Relaxed surfaces of BiPbO2Br (Cmcm)

Miller indices refer to the conventional cell with roughly a = 5.6 Å, b = 12.6 Å, c = 5.6 Å. A slab's termination, or an adsorbate's site, needn't be the most stable one. Unless it was free, the lattice is the bulk crystal's, which may come from another functional.

A (010) slab (6 Bi, 6 Br, 12 O and 6 Pb atoms), relaxed in r2SCAN+rVV10:
30
Lattice="5.581 0 0 0 5.6403 0 0 0 33.138" pbc="T T F"
Br 4.186 0 7.252
Pb 1.395 0 8.826
Bi 4.186 2.82 9.054
O 0.016 1.499 10.16
O 2.775 1.499 10.16
O 0.016 4.142 10.16
O 2.775 4.142 10.16
Bi 1.395 2.82 11.292
Pb 4.186 0 11.456
Br 1.395 0 13.32
Br 4.186 2.82 13.412
Pb 1.395 2.82 15.249
Bi 4.186 0 15.462
O 0 1.337 16.569
O 2.791 1.337 16.569
O 0 4.304 16.569
O 2.791 4.304 16.569
Bi 1.395 0 17.676
Pb 4.186 2.82 17.889
Br 1.395 2.82 19.726
Br 4.186 0 19.818
Pb 1.395 0 21.682
Bi 4.186 2.82 21.846
O 2.806 1.499 22.978
O 5.565 1.499 22.978
O 2.806 4.142 22.978
O 5.565 4.142 22.978
Bi 1.395 2.82 24.084
Pb 4.186 0 24.312
Br 1.395 0 25.886

A (130) slab (8 Bi, 8 Br, 16 O and 8 Pb atoms), relaxed in r2SCAN+rVV10:
40
Lattice="5.581 0 0 0 10.523 0 0 0 26.272" pbc="T T F"
Bi 4.186 3.762 7.159
O 2.838 2.027 7.3
O 5.534 2.027 7.3
Br 4.186 7.139 7.28
Pb 4.186 0.25 7.491
Pb 1.395 6.252 8.626
O 0.004 4.223 8.766
O 2.786 4.223 8.766
Br 1.395 9.58 8.844
Bi 1.395 2.45 8.872
Br 4.186 1.144 10.481
Bi 4.186 8.279 10.536
O 0.012 6.562 10.622
O 2.778 6.562 10.622
Pb 4.186 4.6 10.722
Pb 1.395 0.14 12.089
O 0.001 8.699 12.236
O 2.789 8.699 12.236
Br 1.395 3.531 12.259
Bi 1.395 6.961 12.306
O 2.792 0.545 14.036
O 5.58 0.545 14.036
Bi 4.186 2.283 13.966
Br 4.186 5.713 14.013
Pb 4.186 9.104 14.183
Pb 1.395 4.643 15.55
Bi 1.395 0.965 15.736
O 2.803 2.682 15.65
O 5.569 2.682 15.65
Br 1.395 8.099 15.791
Bi 4.186 6.794 17.4
Br 4.186 10.187 17.428
O 2.795 5.02 17.506
O 5.577 5.02 17.506
Pb 4.186 2.992 17.646
Pb 1.395 8.994 18.781
Br 1.395 2.105 18.992
O 0.047 7.217 18.972
O 2.743 7.217 18.972
Bi 1.395 5.482 19.113

A (010) slab (8 Bi, 8 Br, 16 O and 8 Pb atoms), relaxed in r2SCAN+rVV10 with the first 14 atoms held:
40
Lattice="5.581 0 0 0 5.6403 0 0 0 39.3954" pbc="T T F"
O 0 1.329 16.569
O 2.791 1.329 16.569
O 0 4.312 16.569
O 2.791 4.312 16.569
Bi 1.395 0 17.657
Pb 4.186 2.82 17.873
Br 4.186 0 19.745
Br 1.395 2.82 19.651
Pb 1.395 0 21.523
Bi 4.186 2.82 21.738
O 0 1.492 22.826
O 2.791 1.492 22.826
O 0 4.149 22.826
O 2.791 4.149 22.826
Br 4.186 0 7.251
Pb 1.395 0 8.824
Bi 4.186 2.82 9.053
O 0.016 1.498 10.158
O 2.774 1.498 10.158
O 0.016 4.142 10.158
O 2.774 4.142 10.158
Bi 1.395 2.82 11.29
Pb 4.186 0 11.455
Br 1.395 0 13.317
Br 4.186 2.82 13.412
Pb 1.395 2.82 15.252
Bi 4.186 0 15.458
Bi 1.395 2.82 23.938
Pb 4.186 0 24.144
Br 1.395 0 25.983
Br 4.186 2.82 26.079
Pb 1.395 2.82 27.94
Bi 4.186 0 28.105
O 2.807 1.322 29.237
O 5.565 1.322 29.237
O 2.807 4.318 29.237
O 5.565 4.318 29.237
Bi 1.395 0 30.343
Pb 4.186 2.82 30.572
Br 1.395 2.82 32.144
